Relaxed crystal structures

MgHg2BeO4 (I-42m), relaxed in r2SCAN:
{"group": "I-42m", "cell": {"a": 4.502, "c": 9.972}, "sites": [["Mg", "2a", 0, 0, 0], ["Hg", "4d", 0, 0.5, 0.25], ["Be", "2b", 0, 0, 0.5], ["O", "8i", 0.2217, 0.2217, 0.41]]}

CaCd2BeO4 (I-42m), relaxed in r2SCAN:
{"group": "I-42m", "cell": {"a": 4.923, "c": 8.79}, "sites": [["Ca", "2a", 0, 0, 0], ["Cd", "4d", 0, 0.5, 0.25], ["Be", "2b", 0, 0, 0.5], ["O", "8i", 0.2021, 0.2021, 0.3955]]}

SrZn2BeO4 (I-42m), relaxed in r2SCAN:
{"group": "I-42m", "cell": {"a": 5.119, "c": 6.84}, "sites": [["Sr", "2a", 0, 0, 0], ["Zn", "4d", 0, 0.5, 0.25], ["Be", "2b", 0, 0, 0.5], ["O", "8i", 0.188, 0.188, 0.3601]]}

CaZn2BeO4 (I-42m), relaxed in r2SCAN:
{"group": "I-42m", "cell": {"a": 4.969, "c": 6.954}, "sites": [["Ca", "2a", 0, 0, 0], ["Zn", "4d", 0, 0.5, 0.25], ["Be", "2b", 0, 0, 0.5], ["O", "8i", 0.1984, 0.1984, 0.371]]}

BaZn2BeO4 (I-42m), relaxed in r2SCAN:
{"group": "I-42m", "cell": {"a": 5.13, "c": 7.38}, "sites": [["Ba", "2a", 0, 0, 0], ["Zn", "4d", 0, 0.5, 0.25], ["Be", "2b", 0, 0, 0.5], ["O", "8i", 0.1817, 0.1817, 0.3586]]}
